Relaxed structures: P4/mmm Ba2Nb5O9(001) on Fm-3m Au(110)

2 cells of Ba2Nb5O9(001) on 3 of Au(110), with [100] along [001]; the film is strained by +4.6% and −1.4% in the plane and −0.9% along its normal. The learned potential PET-MAD placed the film on the substrate, for up to three pairs of terminations. DFT then relaxed up to 6 Å on each side of the interface, with the rest of the substrate held and the rest of the film rigid, and the same atoms of each slab alone.

The interface (24 Au, 4 Ba, 10 Nb and 18 O atoms), relaxed in r2SCAN+rVV10:
56
Lattice="0 4.1116 0 -8.722 0 0 0 0 38.4" pbc="T T F"
Au -7.262 2.052 7.699
Au -4.355 2.052 7.699
Au -1.448 2.052 7.699
Au -8.717 4.108 8.958
Au -5.81 4.108 8.958
Au -2.903 4.108 8.958
Au -7.264 2.054 10.542
Au -4.357 2.054 10.542
Au -1.45 2.054 10.542
Au -8.72 0.001 11.956
Au -5.813 0.001 11.956
Au -2.906 0.001 11.956
Au -4.36 2.058 13.444
Au -7.283 2.058 13.452
Au -1.45 2.058 13.455
Au -5.827 0.004 14.816
Au -2.903 0.004 14.841
Au -0.009 0.004 14.873
Au -4.361 2.062 16.411
Au -7.293 2.062 16.453
Au -1.454 2.062 16.467
Au -5.809 0.006 17.65
Au -2.926 0.006 17.696
Au -0.014 0.007 17.759
Ba -6.179 2.062 20.25
Ba -1.758 2.068 20.271
O -7.964 0.013 20.6
O -3.515 0.02 20.612
Nb -8.263 0.009 22.45
O -5.84 0.012 22.449
Nb -3.901 0.007 22.436
O -1.472 0.011 22.5
O -8.159 2.068 22.491
O -3.801 2.072 22.489
O -8.011 0.014 24.432
O -3.672 0.017 24.427
Ba -5.974 2.067 24.499
Ba -1.623 2.067 24.502
O -5.911 0.013 26.409
O -1.55 0.013 26.409
O -8.093 2.069 26.396
O -3.732 2.069 26.396
Nb -8.085 0.014 26.53
Nb -3.724 0.014 26.53
Nb -8.087 2.066 28.547
O -5.908 2.069 28.465
Nb -3.726 2.066 28.547
O -1.547 2.069 28.465
Nb -5.925 0.013 28.565
Nb -1.564 0.013 28.565
Nb -8.073 0.021 30.48
Nb -3.712 0.021 30.48
O -5.923 0.015 30.584
O -1.562 0.015 30.584
O -8.1 2.073 30.617
O -3.739 2.073 30.617

The strained slab of P4/mmm Ba2Nb5O9(001) alone (4 Ba, 10 Nb and 18 O atoms), relaxed in r2SCAN+rVV10:
32
Lattice="0 4.1116 0 -8.722 0 0 0 0 24" pbc="T T F"
O -8.092 0.014 6.959
O -3.731 0.014 6.959
Ba -5.879 2.07 7.089
Ba -1.516 2.072 7.088
Nb -8.066 0.015 8.892
O -5.899 0.015 8.874
Nb -3.705 0.015 8.891
O -1.538 0.015 8.874
O -8.069 2.07 8.886
O -3.708 2.07 8.886
O -8.078 0.015 10.858
O -3.716 0.015 10.858
Ba -5.895 2.07 11.033
Ba -1.536 2.07 11.033
O -8.084 2.07 12.848
O -3.723 2.07 12.848
O -5.902 0.014 12.86
O -1.541 0.014 12.86
Nb -8.076 0.015 12.981
Nb -3.715 0.015 12.981
O -5.9 2.07 14.916
O -1.539 2.07 14.916
Nb -5.916 0.014 15.016
Nb -1.555 0.014 15.016
Nb -8.078 2.067 14.999
Nb -3.717 2.067 14.999
Nb -8.064 0.022 16.931
Nb -3.703 0.022 16.931
O -5.914 0.016 17.036
O -1.553 0.016 17.036
O -8.091 2.074 17.068
O -3.73 2.074 17.068

The interface (24 Au, 4 Ba, 10 Nb and 18 O atoms), relaxed in r2SCAN+rVV10:
56
Lattice="0 4.1116 0 -8.722 0 0 0 0 35.84" pbc="T T F"
Au -7.262 2.052 6.53
Au -4.355 2.052 6.53
Au -1.448 2.052 6.53
Au -8.717 4.108 7.789
Au -5.81 4.108 7.789
Au -2.903 4.108 7.789
Au -7.264 2.054 9.373
Au -4.357 2.054 9.373
Au -1.45 2.054 9.373
Au -8.72 0.001 10.787
Au -5.813 0.001 10.787
Au -2.906 0.001 10.787
Au -7.276 2.056 12.273
Au -4.351 2.056 12.273
Au -1.454 2.056 12.282
Au -8.718 0 13.702
Au -5.816 0 13.657
Au -2.912 0 13.707
Au -7.288 2.054 15.233
Au -4.345 2.054 15.231
Au -1.458 2.054 15.237
Au -5.814 4.109 16.444
Au -0.029 4.109 16.542
Au -2.887 4.109 16.552
O -1.432 2.048 19.142
Nb -1.425 4.104 19.128
O -5.794 2.048 19.174
O -7.962 4.104 19.192
Nb -5.795 4.104 19.166
O -3.632 4.104 19.188
Nb -5.795 2.048 21.209
Nb -1.435 2.049 21.186
Nb -7.983 4.104 21.199
Nb -3.605 4.104 21.193
O -7.978 2.048 21.265
O -3.612 2.048 21.262
Nb -5.795 4.104 23.195
Nb -1.436 4.104 23.194
O -5.793 2.048 23.341
O -1.434 2.048 23.324
O -7.979 4.104 23.341
O -3.61 4.104 23.339
Ba -7.973 2.049 25.178
Ba -3.612 2.049 25.178
O -5.797 4.102 25.33
O -1.436 4.102 25.33
O -5.788 2.045 27.299
O -1.427 2.045 27.299
O -7.977 4.104 27.316
Nb -5.789 4.102 27.297
O -3.616 4.104 27.316
Nb -1.428 4.102 27.297
Ba -7.96 2.049 29.084
Ba -3.599 2.049 29.084
O -5.808 4.099 29.25
O -1.446 4.099 29.25

The strained slab of P4/mmm Ba2Nb5O9(001) alone (4 Ba, 10 Nb and 18 O atoms), relaxed in r2SCAN+rVV10:
32
Lattice="0 4.1116 0 -8.722 0 0 0 0 24" pbc="T T F"
O -5.787 2.042 6.967
O -1.426 2.042 6.966
O -7.971 4.098 6.996
O -3.61 4.098 6.995
Nb -5.779 4.098 7.08
Nb -1.418 4.098 7.08
Nb -5.785 2.042 9.015
Nb -1.424 2.042 9.015
Nb -7.969 4.098 9.012
Nb -3.608 4.098 9.012
O -7.967 2.042 9.087
O -3.606 2.042 9.087
Nb -5.786 4.098 11.024
Nb -1.425 4.098 11.024
O -5.786 2.042 11.143
O -1.425 2.042 11.143
O -7.966 4.098 11.158
O -3.605 4.098 11.158
Ba -7.963 2.042 12.991
Ba -3.602 2.042 12.991
O -5.787 4.096 13.143
O -1.426 4.096 13.143
O -5.778 2.038 15.112
O -1.417 2.038 15.112
O -7.967 4.097 15.129
Nb -5.779 4.095 15.11
O -3.606 4.097 15.129
Nb -1.418 4.095 15.11
Ba -7.95 2.042 16.898
Ba -3.59 2.042 16.898
O -5.798 4.092 17.064
O -1.437 4.092 17.064
